Relaxed structures: Fm-3m Au(111) on Fm-3m Li3Sb(110)

16 cells of Au(111) on 4 of Li3Sb(110), with [21-3] along [1-1-2]; the film is strained by +4.2% and −1.3% in the plane and −1.9% along its normal. The learned potential PET-MAD placed the film on the substrate, for up to three pairs of terminations. DFT then relaxed up to 6 Å on each side of the interface, with the rest of the substrate held and the rest of the film rigid, and the same atoms of each slab alone.

The interface (Au80Li120Sb40), relaxed in r2SCAN+rVV10:
240
Lattice="4.6144 6.5257 0 -13.8431 6.5257 0 0 0 46.08" pbc="T T F"
Li 0.006 1.407 6.856
Li -9.222 5.12 6.864
Li -4.608 5.12 6.864
Li 0.006 5.12 6.864
Sb -11.531 6.53 6.917
Sb -6.916 6.53 6.917
Sb -2.302 6.53 6.917
Sb 2.312 6.53 6.917
Li -9.223 7.933 6.856
Li -4.608 7.933 6.856
Li 0.006 7.933 6.856
Li -9.222 11.645 6.864
Li -6.914 3.261 7.186
Li -2.3 3.261 7.186
Li -11.529 9.786 7.186
Li -6.914 9.786 7.186
Sb -4.613 3.265 9.09
Sb 0.001 3.265 9.09
Sb -9.228 9.79 9.09
Sb -4.613 9.79 9.09
Li -2.306 1.572 9.217
Li -6.921 4.956 9.216
Li -2.307 4.956 9.216
Li 2.308 4.956 9.216
Li -9.232 6.526 9.199
Li -4.617 6.526 9.199
Li -0.003 6.526 9.199
Li 4.611 6.526 9.199
Li -11.535 8.098 9.217
Li -6.92 8.098 9.217
Li -2.306 8.098 9.217
Li -6.921 11.481 9.216
Li 0 1.631 11.482
Li -6.922 3.263 11.482
Li -2.307 3.263 11.482
Li 2.307 3.263 11.482
Li -9.229 4.894 11.482
Li -4.614 4.894 11.482
Li 0 4.894 11.482
Sb -11.536 6.526 11.482
Sb -6.921 6.526 11.482
Sb -2.307 6.526 11.482
Sb 2.307 6.526 11.482
Li -9.229 8.157 11.482
Li -4.614 8.157 11.482
Li 0 8.157 11.482
Li -6.922 9.789 11.482
Li -9.229 11.42 11.482
Li 0 0 13.789
Li -2.307 1.631 13.789
Sb -4.614 3.263 13.789
Sb 0 3.263 13.789
Li -6.922 4.894 13.789
Li -2.307 4.894 13.789
Li 2.307 4.894 13.789
Li -9.229 6.526 13.789
Li -4.614 6.526 13.789
Li 0 6.526 13.789
Li -11.536 8.157 13.789
Li -6.922 8.157 13.789
Li -2.307 8.157 13.789
Sb -9.229 9.789 13.789
Sb -4.614 9.789 13.789
Li -6.922 11.42 13.789
Li 0 1.631 16.097
Li -6.922 3.263 16.097
Li -2.307 3.263 16.097
Li 2.307 3.263 16.097
Li -9.229 4.894 16.097
Li -4.614 4.894 16.097
Li 0 4.894 16.097
Sb -11.536 6.526 16.097
Sb -6.921 6.526 16.097
Sb -2.307 6.526 16.097
Sb 2.307 6.526 16.097
Li -9.229 8.157 16.097
Li -4.614 8.157 16.097
Li 0 8.157 16.097
Li -6.922 9.789 16.097
Li -9.229 11.42 16.097
Li 0 0 18.404
Li -2.307 1.631 18.404
Sb -4.614 3.263 18.404
Sb 0 3.263 18.404
Li -6.922 4.894 18.404
Li -2.307 4.894 18.404
Li 2.307 4.894 18.404
Li -9.229 6.526 18.404
Li -4.614 6.526 18.404
Li 0 6.526 18.404
Li -11.536 8.157 18.404
Li -6.922 8.157 18.404
Li -2.307 8.157 18.404
Sb -9.229 9.789 18.404
Sb -4.614 9.789 18.404
Li -6.922 11.42 18.404
Li 0 1.631 20.711
Li -6.922 3.263 20.711
Li -2.307 3.263 20.711
Li 2.307 3.263 20.711
Li -9.229 4.894 20.711
Li -4.614 4.894 20.711
Li 0 4.894 20.711
Sb -11.536 6.526 20.711
Sb -6.921 6.526 20.711
Sb -2.307 6.526 20.711
Sb 2.307 6.526 20.711
Li -9.229 8.157 20.711
Li -4.614 8.157 20.711
Li 0 8.157 20.711
Li -6.922 9.789 20.711
Li -9.229 11.42 20.711
Li 0 0 23.018
Li -2.307 1.631 23.018
Sb -4.614 3.263 23.018
Sb 0 3.263 23.018
Li -6.922 4.894 23.018
Li -2.307 4.894 23.018
Li 2.307 4.894 23.018
Li -9.229 6.526 23.018
Li -4.614 6.526 23.018
Li 0 6.526 23.018
Li -11.536 8.157 23.018
Li -6.922 8.157 23.018
Li -2.307 8.157 23.018
Sb -9.229 9.789 23.018
Sb -4.614 9.789 23.018
Li -6.922 11.42 23.018
Li -0.016 1.502 25.249
Li -4.631 4.966 25.247
Li -9.294 8.129 25.223
Li -9.242 11.477 25.218
Li -9.185 4.961 25.315
Li -0.046 4.962 25.281
Sb -11.526 6.479 25.287
Sb 2.282 6.484 25.326
Li 0.004 8.05 25.29
Li -4.611 8.175 25.274
Li -6.984 9.809 25.262
Li -2.327 3.237 25.371
Li 2.243 3.275 25.368
Sb -2.335 6.542 25.365
Sb -6.917 6.624 25.36
Li -2.255 9.704 25.413
Sb -0.081 3.156 27.38
Sb -4.621 3.271 27.421
Sb -9.322 9.844 27.398
Li -4.626 6.627 27.526
Li -8.949 6.852 27.594
Li -11.644 8.026 27.616
Sb -4.448 9.841 27.569
Li -2.355 1.621 27.663
Li -2.356 4.81 27.707
Li 2.105 4.795 27.73
Li -6.802 4.993 27.653
Li -6.817 11.412 27.651
Li -9.388 12.777 27.654
Li -6.81 8.439 27.786
Li -0.082 6.465 27.904
Li -2.267 8.143 27.883
Au -0.312 1.413 29.649
Au -4.615 5.01 29.664
Au -6.811 6.712 29.72
Au 0.316 4.352 29.807
Au 1.796 6.716 29.796
Au -4.155 7.846 29.814
Au -0.457 8.52 29.82
Au -8.568 8.867 29.844
Au -10.206 11.183 29.828
Au -7.491 3.905 29.918
Au -12.304 5.874 29.856
Au -1.929 6.156 29.876
Au -5.975 10.069 29.895
Au -2.448 3.201 29.978
Au -9.572 6.209 29.962
Au -11.445 8.592 30.095
Au -2.171 1.467 32.247
Au 0.63 2.304 32.248
Au -4.258 3.417 32.221
Au -1.336 4.39 32.24
Au 1.595 5.082 32.192
Au -6.326 5.322 32.18
Au -3.541 6.241 32.209
Au -0.394 7.103 32.207
Au -8.259 7.469 32.244
Au -5.508 8.3 32.234
Au -2.523 8.957 32.203
Au -7.448 10.421 32.187
Au -9.412 12.523 32.203
Au -9.147 4.565 32.264
Au -11.139 6.73 32.312
Au -10.204 9.635 32.298
Au -1.015 2.586 34.551
Au 1.869 3.402 34.551
Au -5.918 3.81 34.551
Au -3.034 4.625 34.551
Au -0.15 5.441 34.551
Au -7.936 5.849 34.551
Au 2.734 6.257 34.551
Au -5.052 6.665 34.551
Au -12.839 7.073 34.551
Au -2.168 7.48 34.551
Au -9.955 7.888 34.551
Au 0.716 8.296 34.551
Au -7.071 8.704 34.551
Au -4.187 9.52 34.551
Au -9.09 10.743 34.551
Au -6.206 11.559 34.551
Au -0.642 0.938 36.87
Au -2.661 2.977 36.87
Au 0.223 3.793 36.87
Au -7.564 4.2 36.87
Au 3.107 4.608 36.87
Au -4.68 5.016 36.87
Au -1.796 5.832 36.87
Au -9.582 6.24 36.87
Au 1.088 6.648 36.87
Au -6.698 7.055 36.87
Au -3.814 7.871 36.87
Au -11.601 8.279 36.87
Au -0.931 8.687 36.87
Au -8.717 9.095 36.87
Au -5.833 9.91 36.87
Au -7.852 11.95 36.87
Au -2.287 1.334 39.242
Au 0.597 2.149 39.242
Au -4.306 3.373 39.242
Au -1.422 4.189 39.242
Au -9.209 4.596 39.242
Au 1.462 5.004 39.242
Au -6.325 5.412 39.242
Au -3.441 6.228 39.242
Au -11.228 6.636 39.242
Au -0.557 7.044 39.242
Au -8.344 7.451 39.242
Au -5.46 8.267 39.242
Au -2.576 9.083 39.242
Au -10.362 9.491 39.242
Au -7.478 10.306 39.242
Au -9.497 12.346 39.242

The strained slab of Fm-3m Au(111) alone (Au80), relaxed in r2SCAN+rVV10:
80
Lattice="4.6144 6.5257 0 -13.8431 6.5257 0 0 0 22.4" pbc="T T F"
Au -0.519 1.035 6.552
Au -2.538 3.074 6.552
Au 0.345 3.89 6.552
Au -7.44 4.297 6.552
Au 3.23 4.706 6.552
Au -4.557 5.113 6.552
Au -1.674 5.928 6.552
Au -9.458 6.338 6.552
Au 1.211 6.745 6.553
Au -6.575 7.153 6.552
Au -3.691 7.969 6.552
Au -11.477 8.377 6.553
Au -0.807 8.784 6.552
Au -8.593 9.192 6.552
Au -5.709 10.009 6.552
Au -7.729 12.048 6.552
Au -2.181 1.41 8.892
Au 0.703 2.226 8.892
Au -4.2 3.449 8.892
Au -1.317 4.265 8.892
Au -9.103 4.673 8.892
Au 1.568 5.08 8.892
Au -6.219 5.489 8.892
Au -3.336 6.304 8.892
Au -11.122 6.712 8.892
Au -0.452 7.119 8.892
Au -8.237 7.528 8.892
Au -5.353 8.344 8.892
Au -2.47 9.159 8.892
Au -10.255 9.567 8.892
Au -7.372 10.383 8.892
Au -9.391 12.422 8.892
Au -0.97 2.607 11.199
Au 1.914 3.423 11.199
Au -5.872 3.83 11.199
Au -2.988 4.646 11.199
Au -0.104 5.462 11.199
Au -7.891 5.87 11.199
Au 2.78 6.278 11.199
Au -5.007 6.686 11.199
Au -12.794 7.093 11.199
Au -2.123 7.501 11.199
Au -9.91 7.909 11.199
Au 0.761 8.317 11.199
Au -7.026 8.725 11.199
Au -4.142 9.54 11.199
Au -9.045 10.764 11.199
Au -6.161 11.58 11.199
Au -0.597 0.958 13.518
Au -2.616 2.998 13.518
Au 0.268 3.813 13.518
Au -7.518 4.221 13.518
Au 3.152 4.629 13.518
Au -4.634 5.037 13.518
Au -1.751 5.853 13.518
Au -9.537 6.261 13.518
Au 1.133 6.668 13.518
Au -6.653 7.076 13.518
Au -3.769 7.892 13.518
Au -11.556 8.3 13.518
Au -0.885 8.708 13.518
Au -8.672 9.116 13.518
Au -5.788 9.931 13.518
Au -7.807 11.97 13.518
Au -2.242 1.354 15.89
Au 0.642 2.17 15.89
Au -4.261 3.394 15.89
Au -1.377 4.209 15.89
Au -9.164 4.617 15.89
Au 1.507 5.025 15.89
Au -6.28 5.433 15.89
Au -3.396 6.249 15.89
Au -11.182 6.657 15.89
Au -0.512 7.064 15.89
Au -8.298 7.472 15.89
Au -5.414 8.288 15.89
Au -2.53 9.104 15.89
Au -10.317 9.511 15.89
Au -7.433 10.327 15.89
Au -9.452 12.367 15.89
